Relaxed structures from a DFT study of the reaction BH2* → BH* + H* (decomposition of an adsorbed fragment; the group's H moves to a surface Si atom that is three or more bonds from its site, and its B atom bonds to a surface Si atom that is two bonds from its site) at the two atoms of one dimer (Si-BH2 and Si-H) on otherwise clean Si(001)-2×1, strained by +3.0% in its plane

They can include metastable forms and reference structures, such as a clean host or a free molecule. Learned potentials proposed many of the starting structures, and made any amorphous part.

A slab (BH35Si112), relaxed in r2SCAN+rVV10 with the first 64 atoms held:
148
Lattice="15.836 0 0 0 15.836 0 0 0 22.5" pbc="T T F"
H 1.98 0.826 6
H 5.939 0.826 6
H 9.898 0.826 6
H 13.857 0.826 6
H 1.98 3.134 6
H 5.939 3.134 6
H 9.898 3.134 6
H 13.857 3.134 6
H 1.98 4.785 6
H 5.939 4.785 6
H 9.898 4.785 6
H 13.857 4.785 6
H 1.98 7.093 6
H 5.939 7.093 6
H 9.898 7.093 6
H 13.857 7.093 6
H 1.98 8.743 6
H 5.939 8.743 6
H 9.898 8.743 6
H 13.857 8.743 6
H 1.98 11.052 6
H 5.939 11.052 6
H 9.898 11.052 6
H 13.857 11.052 6
H 1.98 12.703 6
H 5.939 12.703 6
H 9.898 12.703 6
H 13.857 12.703 6
H 1.98 15.011 6
H 5.939 15.011 6
H 9.898 15.011 6
H 13.857 15.011 6
Si 1.98 1.98 6.943
Si 5.939 1.98 6.943
Si 9.898 1.98 6.943
Si 13.857 1.98 6.943
Si 1.98 5.939 6.943
Si 5.939 5.939 6.943
Si 9.898 5.939 6.943
Si 13.857 5.939 6.943
Si 1.98 9.898 6.943
Si 5.939 9.898 6.943
Si 9.898 9.898 6.943
Si 13.857 9.898 6.943
Si 1.98 13.857 6.943
Si 5.939 13.857 6.943
Si 9.898 13.857 6.943
Si 13.857 13.857 6.943
Si 0 1.98 8.273
Si 3.959 1.98 8.273
Si 7.918 1.98 8.273
Si 11.877 1.98 8.273
Si 0 5.939 8.273
Si 3.959 5.939 8.273
Si 7.918 5.939 8.273
Si 11.877 5.939 8.273
Si 0 9.898 8.273
Si 3.959 9.898 8.273
Si 7.918 9.898 8.273
Si 11.877 9.898 8.273
Si 0 13.857 8.273
Si 3.959 13.857 8.273
Si 7.918 13.857 8.273
Si 11.877 13.857 8.273
Si 15.795 0.002 9.595
Si 3.989 3.968 9.61
Si 7.89 3.968 9.608
Si 11.889 3.968 9.621
Si 15.794 3.957 9.598
Si 3.984 7.91 9.573
Si 7.887 7.917 9.587
Si 11.918 7.908 9.587
Si 15.826 7.913 9.587
Si 3.987 11.883 9.577
Si 7.897 11.873 9.595
Si 11.918 11.886 9.588
Si 15.818 11.883 9.595
Si 3.992 15.828 9.61
Si 7.905 15.829 9.626
Si 11.872 15.83 9.642
Si 1.967 -0.001 10.832
Si 1.966 3.96 10.834
Si 1.997 7.914 10.83
Si 9.908 7.904 10.814
Si 1.996 11.881 10.829
Si 9.918 11.865 10.824
Si 9.877 4.009 10.887
Si 13.854 0.01 11.026
Si 13.849 3.949 11.027
Si 5.945 3.984 11.035
Si 5.918 7.902 10.974
Si 13.883 7.904 10.985
Si 5.924 11.886 10.98
Si 13.871 11.897 11.002
Si 5.951 15.816 11.037
Si 9.874 15.816 10.964
Si 9.985 9.885 12.043
Si 1.941 1.979 12.11
Si 1.983 5.938 12.121
Si 2.037 9.898 12.098
Si 1.983 13.857 12.12
Si 9.883 2.034 12.174
Si 9.862 5.993 12.165
Si 9.874 13.763 12.21
Si 5.862 9.888 12.289
Si 13.908 9.894 12.32
Si 5.953 1.982 12.377
Si 13.873 1.98 12.425
Si 13.872 5.943 12.378
Si 5.956 5.981 12.429
Si 5.947 13.819 12.422
Si 13.87 13.863 12.398
Si 8.008 9.858 13.273
Si 11.85 9.855 13.518
Si 11.774 1.935 13.627
Si 0.14 1.978 13.639
Si 3.859 1.98 13.571
Si 8.007 2.032 13.633
Si 0.112 5.842 13.621
Si 3.854 6.05 13.621
Si 11.783 5.991 13.572
Si 0.128 9.898 13.56
Si 3.837 9.897 13.626
Si 3.851 13.745 13.622
Si 11.792 13.911 13.633
Si 0.116 13.958 13.625
Si 8.032 6.101 13.709
Si 8.002 13.681 13.725
Si 8.912 15.791 14.243
Si 2.908 4.005 14.293
Si 1.075 7.878 14.289
Si 1.076 11.918 14.29
Si 2.909 15.791 14.294
Si 11.016 3.974 14.431
Si 11.054 11.85 14.358
Si 11.16 7.959 14.749
Si 8.672 4.042 14.771
Si 8.77 8.138 14.809
Si 8.761 11.631 14.801
Si 0.697 0.028 14.91
Si 11.121 -0.001 14.883
Si 0.695 3.933 14.901
Si 3.286 7.954 14.91
Si 3.288 11.84 14.916
B 7.962 9.885 15.38
H 6.796 9.91 15.658
H 11.677 7.982 16.149
H 8.315 3.986 16.217

A slab (BH35Si112), relaxed in r2SCAN+rVV10 with the first 64 atoms held:
148
Lattice="15.836 0 0 0 15.836 0 0 0 22.5" pbc="T T F"
H 1.98 0.826 6
H 5.939 0.826 6
H 9.898 0.826 6
H 13.857 0.826 6
H 1.98 3.134 6
H 5.939 3.134 6
H 9.898 3.134 6
H 13.857 3.134 6
H 1.98 4.785 6
H 5.939 4.785 6
H 9.898 4.785 6
H 13.857 4.785 6
H 1.98 7.093 6
H 5.939 7.093 6
H 9.898 7.093 6
H 13.857 7.093 6
H 1.98 8.743 6
H 5.939 8.743 6
H 9.898 8.743 6
H 13.857 8.743 6
H 1.98 11.052 6
H 5.939 11.052 6
H 9.898 11.052 6
H 13.857 11.052 6
H 1.98 12.703 6
H 5.939 12.703 6
H 9.898 12.703 6
H 13.857 12.703 6
H 1.98 15.011 6
H 5.939 15.011 6
H 9.898 15.011 6
H 13.857 15.011 6
Si 1.98 1.98 6.943
Si 5.939 1.98 6.943
Si 9.898 1.98 6.943
Si 13.857 1.98 6.943
Si 1.98 5.939 6.943
Si 5.939 5.939 6.943
Si 9.898 5.939 6.943
Si 13.857 5.939 6.943
Si 1.98 9.898 6.943
Si 5.939 9.898 6.943
Si 9.898 9.898 6.943
Si 13.857 9.898 6.943
Si 1.98 13.857 6.943
Si 5.939 13.857 6.943
Si 9.898 13.857 6.943
Si 13.857 13.857 6.943
Si 0 1.98 8.273
Si 3.959 1.98 8.273
Si 7.918 1.98 8.273
Si 11.877 1.98 8.273
Si 0 5.939 8.273
Si 3.959 5.939 8.273
Si 7.918 5.939 8.273
Si 11.877 5.939 8.273
Si 0 9.898 8.273
Si 3.959 9.898 8.273
Si 7.918 9.898 8.273
Si 11.877 9.898 8.273
Si 0 13.857 8.273
Si 3.959 13.857 8.273
Si 7.918 13.857 8.273
Si 11.877 13.857 8.273
Si 15.793 0.002 9.599
Si 3.988 3.967 9.611
Si 7.885 3.967 9.606
Si 11.892 3.967 9.617
Si 15.794 3.957 9.598
Si 3.986 7.911 9.577
Si 7.889 7.917 9.593
Si 11.92 7.908 9.588
Si 15.82 7.912 9.593
Si 3.987 11.884 9.579
Si 7.893 11.874 9.594
Si 11.919 11.886 9.588
Si 15.817 11.883 9.596
Si 3.992 15.828 9.614
Si 7.895 15.83 9.618
Si 11.884 15.83 9.629
Si 1.965 -0.001 10.836
Si 1.965 3.961 10.836
Si 1.995 7.914 10.831
Si 9.912 7.904 10.815
Si 1.995 11.881 10.832
Si 9.914 11.877 10.817
Si 9.875 3.999 10.872
Si 9.878 15.816 10.914
Si 13.848 0.008 11.036
Si 5.944 3.983 11.039
Si 13.85 3.952 11.03
Si 5.921 7.902 10.982
Si 13.876 7.903 10.998
Si 5.924 11.886 10.985
Si 13.872 11.892 11.006
Si 5.951 15.815 11.046
Si 9.99 9.893 12.042
Si 1.939 1.98 12.113
Si 9.886 2.007 12.146
Si 1.981 5.939 12.124
Si 2.036 9.897 12.101
Si 1.983 13.857 12.124
Si 9.867 5.982 12.168
Si 9.875 13.797 12.196
Si 5.868 9.892 12.299
Si 13.89 9.895 12.338
Si 5.956 1.985 12.39
Si 13.865 1.983 12.433
Si 13.856 5.939 12.397
Si 5.957 5.975 12.435
Si 5.951 13.815 12.436
Si 13.862 13.857 12.409
Si 8.018 9.878 13.281
Si 11.825 9.88 13.539
Si 0.136 1.98 13.641
Si 3.857 1.981 13.575
Si 8.027 2.043 13.634
Si 11.751 1.988 13.62
Si 0.108 5.843 13.623
Si 3.853 6.049 13.625
Si 11.761 5.964 13.601
Si 0.122 9.897 13.561
Si 3.837 9.896 13.629
Si 3.85 13.743 13.628
Si 11.775 13.851 13.635
Si 0.114 13.953 13.628
Si 8.036 6.079 13.715
Si 8.017 13.662 13.737
Si 2.907 4.006 14.297
Si 1.073 7.879 14.292
Si 1.074 11.914 14.295
Si 2.911 15.79 14.298
Si 8.861 15.789 14.377
Si 11.083 3.989 14.704
Si 11.164 7.959 14.749
Si 11.149 11.821 14.659
Si 11.097 15.834 14.734
Si 8.685 4.035 14.816
Si 8.771 8.138 14.815
Si 8.789 11.611 14.83
Si 0.698 0.027 14.905
Si 0.694 3.934 14.903
Si 3.285 7.954 14.916
Si 3.286 11.837 14.918
B 7.959 9.878 15.407
H 6.789 9.893 15.67
H 8.227 3.975 16.234
H 11.673 7.991 16.152

A slab (BH35Si112), relaxed in r2SCAN+rVV10 with the first 64 atoms held:
148
Lattice="15.836 0 0 0 15.836 0 0 0 22.5" pbc="T T F"
H 1.98 0.826 6
H 5.939 0.826 6
H 9.898 0.826 6
H 13.857 0.826 6
H 1.98 3.134 6
H 5.939 3.134 6
H 9.898 3.134 6
H 13.857 3.134 6
H 1.98 4.785 6
H 5.939 4.785 6
H 9.898 4.785 6
H 13.857 4.785 6
H 1.98 7.093 6
H 5.939 7.093 6
H 9.898 7.093 6
H 13.857 7.093 6
H 1.98 8.743 6
H 5.939 8.743 6
H 9.898 8.743 6
H 13.857 8.743 6
H 1.98 11.052 6
H 5.939 11.052 6
H 9.898 11.052 6
H 13.857 11.052 6
H 1.98 12.703 6
H 5.939 12.703 6
H 9.898 12.703 6
H 13.857 12.703 6
H 1.98 15.011 6
H 5.939 15.011 6
H 9.898 15.011 6
H 13.857 15.011 6
Si 1.98 1.98 6.943
Si 5.939 1.98 6.943
Si 9.898 1.98 6.943
Si 13.857 1.98 6.943
Si 1.98 5.939 6.943
Si 5.939 5.939 6.943
Si 9.898 5.939 6.943
Si 13.857 5.939 6.943
Si 1.98 9.898 6.943
Si 5.939 9.898 6.943
Si 9.898 9.898 6.943
Si 13.857 9.898 6.943
Si 1.98 13.857 6.943
Si 5.939 13.857 6.943
Si 9.898 13.857 6.943
Si 13.857 13.857 6.943
Si 0 1.98 8.273
Si 3.959 1.98 8.273
Si 7.918 1.98 8.273
Si 11.877 1.98 8.273
Si 0 5.939 8.273
Si 3.959 5.939 8.273
Si 7.918 5.939 8.273
Si 11.877 5.939 8.273
Si 0 9.898 8.273
Si 3.959 9.898 8.273
Si 7.918 9.898 8.273
Si 11.877 9.898 8.273
Si 0 13.857 8.273
Si 3.959 13.857 8.273
Si 7.918 13.857 8.273
Si 11.877 13.857 8.273
Si 15.821 0 9.605
Si 3.98 3.966 9.617
Si 7.876 3.963 9.611
Si 11.876 3.966 9.618
Si 15.796 3.961 9.608
Si 3.983 7.908 9.574
Si 7.896 7.919 9.586
Si 11.935 7.913 9.583
Si 15.82 7.915 9.587
Si 3.958 11.884 9.588
Si 7.877 11.879 9.588
Si 11.911 11.887 9.584
Si 15.805 11.88 9.597
Si 4.011 15.832 9.608
Si 7.904 15.826 9.617
Si 11.906 15.824 9.624
Si 2.004 0.003 10.84
Si 1.992 7.914 10.825
Si 9.926 7.905 10.798
Si 9.9 11.881 10.805
Si 1.963 3.958 10.864
Si 9.861 3.994 10.885
Si 1.962 11.883 10.86
Si 9.9 15.804 10.897
Si 13.874 0.003 11.032
Si 5.935 3.965 11.047
Si 13.831 3.951 11.022
Si 5.926 7.889 10.968
Si 13.886 7.909 11.002
Si 5.904 11.905 10.974
Si 13.852 11.897 11.001
Si 5.967 15.828 11.048
Si 9.977 9.896 12.022
Si 1.979 1.974 12.13
Si 9.876 1.983 12.144
Si 1.971 5.96 12.121
Si 1.983 9.876 12.109
Si 1.98 13.868 12.125
Si 9.859 5.994 12.166
Si 5.875 9.896 12.248
Si 9.866 13.784 12.193
Si 13.917 9.906 12.336
Si 5.927 1.98 12.426
Si 13.857 1.979 12.415
Si 13.856 5.937 12.385
Si 5.959 5.962 12.423
Si 5.921 13.832 12.431
Si 13.883 13.857 12.407
Si 8.004 9.879 13.269
Si 11.842 9.867 13.507
Si 3.833 1.867 13.638
Si 11.749 1.909 13.619
Si 0.117 2.056 13.623
Si 8.02 2.062 13.64
Si 0.1 5.852 13.608
Si 3.855 5.962 13.587
Si 11.77 6.011 13.601
Si 3.866 9.883 13.573
Si 0.123 9.998 13.599
Si 0.13 13.772 13.629
Si 11.796 13.915 13.64
Si 3.829 13.964 13.635
Si 8.034 6.047 13.718
Si 7.987 13.687 13.718
Si 2.932 3.925 14.28
Si 10.862 3.974 14.331
Si 2.931 11.911 14.278
Si 1.009 15.834 14.304
Si 0.815 7.924 14.372
Si 11.05 11.85 14.408
Si 8.876 15.797 14.355
Si 3.165 7.926 14.732
Si 11.127 7.988 14.754
Si 8.738 8.136 14.802
Si 8.738 11.64 14.811
Si 8.648 4.02 14.865
Si 11.109 15.825 14.879
Si 0.714 3.958 14.954
Si 0.714 11.874 14.982
Si 3.234 15.834 15.016
B 7.944 9.887 15.388
H 6.778 9.915 15.666
H 11.651 8.028 16.15
H 3.534 7.94 16.175

A slab (BH35Si112), relaxed in r2SCAN+rVV10 with the first 64 atoms held:
148
Lattice="15.836 0 0 0 15.836 0 0 0 22.5" pbc="T T F"
H 1.98 0.826 6
H 5.939 0.826 6
H 9.898 0.826 6
H 13.857 0.826 6
H 1.98 3.134 6
H 5.939 3.134 6
H 9.898 3.134 6
H 13.857 3.134 6
H 1.98 4.785 6
H 5.939 4.785 6
H 9.898 4.785 6
H 13.857 4.785 6
H 1.98 7.093 6
H 5.939 7.093 6
H 9.898 7.093 6
H 13.857 7.093 6
H 1.98 8.743 6
H 5.939 8.743 6
H 9.898 8.743 6
H 13.857 8.743 6
H 1.98 11.052 6
H 5.939 11.052 6
H 9.898 11.052 6
H 13.857 11.052 6
H 1.98 12.703 6
H 5.939 12.703 6
H 9.898 12.703 6
H 13.857 12.703 6
H 1.98 15.011 6
H 5.939 15.011 6
H 9.898 15.011 6
H 13.857 15.011 6
Si 1.98 1.98 6.943
Si 5.939 1.98 6.943
Si 9.898 1.98 6.943
Si 13.857 1.98 6.943
Si 1.98 5.939 6.943
Si 5.939 5.939 6.943
Si 9.898 5.939 6.943
Si 13.857 5.939 6.943
Si 1.98 9.898 6.943
Si 5.939 9.898 6.943
Si 9.898 9.898 6.943
Si 13.857 9.898 6.943
Si 1.98 13.857 6.943
Si 5.939 13.857 6.943
Si 9.898 13.857 6.943
Si 13.857 13.857 6.943
Si 0 1.98 8.273
Si 3.959 1.98 8.273
Si 7.918 1.98 8.273
Si 11.877 1.98 8.273
Si 0 5.939 8.273
Si 3.959 5.939 8.273
Si 7.918 5.939 8.273
Si 11.877 5.939 8.273
Si 0 9.898 8.273
Si 3.959 9.898 8.273
Si 7.918 9.898 8.273
Si 11.877 9.898 8.273
Si 0 13.857 8.273
Si 3.959 13.857 8.273
Si 7.918 13.857 8.273
Si 11.877 13.857 8.273
Si 15.812 0 9.605
Si 3.986 3.964 9.617
Si 7.88 3.964 9.614
Si 11.875 3.968 9.619
Si 15.792 3.962 9.604
Si 3.985 7.908 9.574
Si 7.896 7.918 9.587
Si 11.931 7.913 9.585
Si 15.814 7.915 9.591
Si 3.966 11.885 9.588
Si 7.886 11.879 9.596
Si 11.914 11.885 9.585
Si 15.802 11.878 9.594
Si 4.019 15.832 9.604
Si 7.901 15.829 9.612
Si 11.895 15.825 9.624
Si 2.007 0.001 10.82
Si 1.961 3.963 10.848
Si 1.992 7.915 10.819
Si 9.922 7.918 10.801
Si 1.963 11.876 10.843
Si 9.911 11.885 10.816
Si 9.864 3.997 10.893
Si 9.886 15.796 10.895
Si 13.834 3.961 11.023
Si 5.926 7.892 10.97
Si 13.877 7.914 11.011
Si 5.91 11.902 10.984
Si 13.858 11.884 11.005
Si 13.862 15.833 11.034
Si 5.938 3.966 11.053
Si 5.968 15.824 11.051
Si 9.989 9.899 12.031
Si 1.983 1.971 12.114
Si 9.865 1.978 12.141
Si 1.963 5.954 12.118
Si 1.977 9.883 12.109
Si 1.987 13.865 12.111
Si 9.856 6.002 12.169
Si 9.868 13.799 12.194
Si 5.886 9.891 12.261
Si 5.932 1.975 12.432
Si 13.854 1.983 12.409
Si 13.855 5.942 12.402
Si 5.958 5.968 12.431
Si 13.901 9.904 12.365
Si 5.938 13.83 12.445
Si 13.867 13.847 12.41
Si 8.019 9.88 13.276
Si 11.817 9.892 13.534
Si 3.829 1.866 13.634
Si 11.748 1.941 13.609
Si 8.025 2.037 13.646
Si 0.118 2.056 13.616
Si 0.113 5.887 13.613
Si 3.844 5.981 13.592
Si 11.762 6.023 13.612
Si 3.863 9.861 13.578
Si 0.132 9.957 13.6
Si 0.129 13.771 13.616
Si 11.775 13.828 13.633
Si 3.831 13.966 13.631
Si 8.032 6.066 13.725
Si 8.011 13.672 13.729
Si 2.94 3.934 14.31
Si 2.943 11.9 14.299
Si 1.016 15.833 14.328
Si 10.859 3.992 14.356
Si 8.785 15.784 14.489
Si 0.765 7.924 14.597
Si 11.127 11.817 14.667
Si 11.057 15.803 14.705
Si 8.643 4.021 14.82
Si 3.149 7.925 14.772
Si 11.13 7.997 14.765
Si 8.737 8.143 14.819
Si 8.764 11.624 14.829
Si 0.719 3.968 14.905
Si 0.725 11.864 14.918
Si 3.241 15.834 15.011
B 7.933 9.893 15.402
H 6.76 9.909 15.652
H 3.619 7.936 16.186
H 11.649 8.017 16.164

A slab (BH35Si112), relaxed in r2SCAN+rVV10 with the first 64 atoms held:
148
Lattice="15.836 0 0 0 15.836 0 0 0 22.5" pbc="T T F"
H 1.98 0.826 6
H 5.939 0.826 6
H 9.898 0.826 6
H 13.857 0.826 6
H 1.98 3.134 6
H 5.939 3.134 6
H 9.898 3.134 6
H 13.857 3.134 6
H 1.98 4.785 6
H 5.939 4.785 6
H 9.898 4.785 6
H 13.857 4.785 6
H 1.98 7.093 6
H 5.939 7.093 6
H 9.898 7.093 6
H 13.857 7.093 6
H 1.98 8.743 6
H 5.939 8.743 6
H 9.898 8.743 6
H 13.857 8.743 6
H 1.98 11.052 6
H 5.939 11.052 6
H 9.898 11.052 6
H 13.857 11.052 6
H 1.98 12.703 6
H 5.939 12.703 6
H 9.898 12.703 6
H 13.857 12.703 6
H 1.98 15.011 6
H 5.939 15.011 6
H 9.898 15.011 6
H 13.857 15.011 6
Si 1.98 1.98 6.943
Si 5.939 1.98 6.943
Si 9.898 1.98 6.943
Si 13.857 1.98 6.943
Si 1.98 5.939 6.943
Si 5.939 5.939 6.943
Si 9.898 5.939 6.943
Si 13.857 5.939 6.943
Si 1.98 9.898 6.943
Si 5.939 9.898 6.943
Si 9.898 9.898 6.943
Si 13.857 9.898 6.943
Si 1.98 13.857 6.943
Si 5.939 13.857 6.943
Si 9.898 13.857 6.943
Si 13.857 13.857 6.943
Si 0 1.98 8.273
Si 3.959 1.98 8.273
Si 7.918 1.98 8.273
Si 11.877 1.98 8.273
Si 0 5.939 8.273
Si 3.959 5.939 8.273
Si 7.918 5.939 8.273
Si 11.877 5.939 8.273
Si 0 9.898 8.273
Si 3.959 9.898 8.273
Si 7.918 9.898 8.273
Si 11.877 9.898 8.273
Si 0 13.857 8.273
Si 3.959 13.857 8.273
Si 7.918 13.857 8.273
Si 11.877 13.857 8.273
Si 15.816 0 9.602
Si 3.985 3.965 9.612
Si 7.878 3.966 9.615
Si 11.882 3.968 9.618
Si 15.784 3.959 9.592
Si 3.993 7.908 9.568
Si 7.896 7.916 9.585
Si 11.931 7.91 9.595
Si 15.829 7.915 9.589
Si 3.966 11.885 9.584
Si 7.884 11.875 9.599
Si 11.91 11.884 9.587
Si 15.792 11.881 9.584
Si 4.017 15.831 9.6
Si 7.912 15.831 9.623
Si 11.889 15.828 9.644
Si 2.008 0.001 10.822
Si 1.952 3.959 10.822
Si 2.009 7.914 10.818
Si 9.917 7.904 10.816
Si 1.954 11.881 10.819
Si 9.908 11.868 10.821
Si 9.87 4.006 10.884
Si 13.876 0.001 11.038
Si 13.84 3.956 11.019
Si 5.927 7.893 10.966
Si 13.896 7.912 11.006
Si 5.904 11.894 10.99
Si 13.855 11.888 11.003
Si 5.966 15.824 11.038
Si 9.887 15.816 10.953
Si 5.932 3.976 11.054
Si 9.986 9.888 12.045
Si 1.98 1.98 12.105
Si 1.982 5.938 12.104
Si 1.997 9.897 12.093
Si 1.982 13.858 12.103
Si 9.881 2.029 12.171
Si 9.862 5.989 12.167
Si 9.872 13.769 12.208
Si 5.865 9.88 12.273
Si 5.925 1.973 12.408
Si 13.871 1.989 12.412
Si 13.885 5.938 12.387
Si 5.941 5.983 12.435
Si 13.934 9.903 12.352
Si 5.933 13.835 12.431
Si 13.883 13.848 12.407
Si 8.006 9.861 13.274
Si 11.857 9.858 13.52
Si 3.828 1.881 13.619
Si 11.776 1.938 13.625
Si 8.001 2.027 13.632
Si 0.133 2.079 13.622
Si 0.134 5.839 13.621
Si 3.83 6.046 13.618
Si 11.788 5.991 13.572
Si 3.844 9.796 13.607
Si 0.157 9.998 13.607
Si 0.14 13.753 13.624
Si 11.797 13.903 13.632
Si 3.829 13.953 13.618
Si 8.026 6.098 13.707
Si 7.996 13.69 13.724
Si 1.008 -0.001 14.325
Si 2.96 3.964 14.324
Si 1.02 7.917 14.313
Si 2.963 11.872 14.315
Si 8.91 15.794 14.279
Si 11.016 3.977 14.439
Si 11.05 11.845 14.374
Si 11.158 7.961 14.749
Si 8.667 4.038 14.772
Si 8.768 8.138 14.809
Si 8.751 11.634 14.803
Si 11.128 15.832 14.873
Si 3.233 -0.001 14.977
Si 0.734 3.96 14.98
Si 3.243 7.924 14.978
Si 0.739 11.869 14.982
B 7.957 9.883 15.382
H 6.791 9.903 15.661
H 8.315 3.983 16.219
H 11.669 7.983 16.15

A slab (BH35Si112), relaxed in r2SCAN+rVV10 with the first 64 atoms held:
148
Lattice="15.836 0 0 0 15.836 0 0 0 22.5" pbc="T T F"
H 1.98 0.826 6
H 5.939 0.826 6
H 9.898 0.826 6
H 13.857 0.826 6
H 1.98 3.134 6
H 5.939 3.134 6
H 9.898 3.134 6
H 13.857 3.134 6
H 1.98 4.785 6
H 5.939 4.785 6
H 9.898 4.785 6
H 13.857 4.785 6
H 1.98 7.093 6
H 5.939 7.093 6
H 9.898 7.093 6
H 13.857 7.093 6
H 1.98 8.743 6
H 5.939 8.743 6
H 9.898 8.743 6
H 13.857 8.743 6
H 1.98 11.052 6
H 5.939 11.052 6
H 9.898 11.052 6
H 13.857 11.052 6
H 1.98 12.703 6
H 5.939 12.703 6
H 9.898 12.703 6
H 13.857 12.703 6
H 1.98 15.011 6
H 5.939 15.011 6
H 9.898 15.011 6
H 13.857 15.011 6
Si 1.98 1.98 6.943
Si 5.939 1.98 6.943
Si 9.898 1.98 6.943
Si 13.857 1.98 6.943
Si 1.98 5.939 6.943
Si 5.939 5.939 6.943
Si 9.898 5.939 6.943
Si 13.857 5.939 6.943
Si 1.98 9.898 6.943
Si 5.939 9.898 6.943
Si 9.898 9.898 6.943
Si 13.857 9.898 6.943
Si 1.98 13.857 6.943
Si 5.939 13.857 6.943
Si 9.898 13.857 6.943
Si 13.857 13.857 6.943
Si 0 1.98 8.273
Si 3.959 1.98 8.273
Si 7.918 1.98 8.273
Si 11.877 1.98 8.273
Si 0 5.939 8.273
Si 3.959 5.939 8.273
Si 7.918 5.939 8.273
Si 11.877 5.939 8.273
Si 0 9.898 8.273
Si 3.959 9.898 8.273
Si 7.918 9.898 8.273
Si 11.877 9.898 8.273
Si 0 13.857 8.273
Si 3.959 13.857 8.273
Si 7.918 13.857 8.273
Si 11.877 13.857 8.273
Si 15.811 0 9.607
Si 3.986 3.964 9.614
Si 7.875 3.966 9.613
Si 11.883 3.968 9.614
Si 15.783 3.959 9.592
Si 3.996 7.908 9.571
Si 7.897 7.916 9.59
Si 11.93 7.91 9.595
Si 15.822 7.915 9.595
Si 3.969 11.886 9.587
Si 7.883 11.876 9.6
Si 11.911 11.884 9.586
Si 15.791 11.881 9.585
Si 4.02 15.831 9.603
Si 7.904 15.832 9.616
Si 11.894 15.829 9.635
Si 2.008 0.001 10.82
Si 1.95 3.959 10.821
Si 2.008 7.914 10.816
Si 9.918 7.903 10.817
Si 1.953 11.88 10.818
Si 9.908 11.877 10.819
Si 9.87 3.999 10.874
Si 9.885 15.815 10.915
Si 13.867 0.001 11.045
Si 13.84 3.96 11.021
Si 5.93 7.894 10.974
Si 13.888 7.911 11.018
Si 5.906 11.894 10.997
Si 13.856 11.884 11.006
Si 5.968 15.823 11.046
Si 5.933 3.975 11.058
Si 9.993 9.892 12.043
Si 1.979 1.98 12.106
Si 9.883 2.006 12.147
Si 1.979 5.938 12.105
Si 1.994 9.896 12.095
Si 1.983 13.858 12.103
Si 9.867 5.982 12.171
Si 9.875 13.798 12.199
Si 5.876 9.882 12.283
Si 5.934 1.975 12.421
Si 13.857 1.993 12.419
Si 13.864 5.934 12.404
Si 5.947 5.979 12.443
Si 13.913 9.905 12.368
Si 5.943 13.832 12.445
Si 13.873 13.843 12.415
Si 8.02 9.875 13.284
Si 11.829 9.882 13.539
Si 3.829 1.882 13.622
Si 8.023 2.039 13.637
Si 11.75 1.995 13.619
Si 0.128 2.08 13.622
Si 0.128 5.839 13.62
Si 3.829 6.047 13.62
Si 11.763 5.964 13.601
Si 3.846 9.795 13.608
Si 0.15 9.998 13.606
Si 0.138 13.75 13.623
Si 11.78 13.842 13.634
Si 3.83 13.953 13.622
Si 8.034 6.08 13.718
Si 8.015 13.672 13.739
Si 1.005 -0.001 14.332
Si 2.957 3.964 14.33
Si 1.012 7.917 14.324
Si 2.961 11.872 14.321
Si 8.855 15.793 14.4
Si 11.078 3.993 14.706
Si 11.168 7.962 14.749
Si 11.139 11.818 14.659
Si 11.098 15.832 14.714
Si 8.68 4.034 14.817
Si 8.774 8.138 14.819
Si 8.78 11.615 14.83
Si 3.231 0 14.976
Si 0.733 3.96 14.974
Si 3.237 7.925 14.975
Si 0.738 11.868 14.978
B 7.956 9.877 15.408
H 6.786 9.887 15.669
H 11.688 7.99 16.148
H 8.225 3.976 16.236
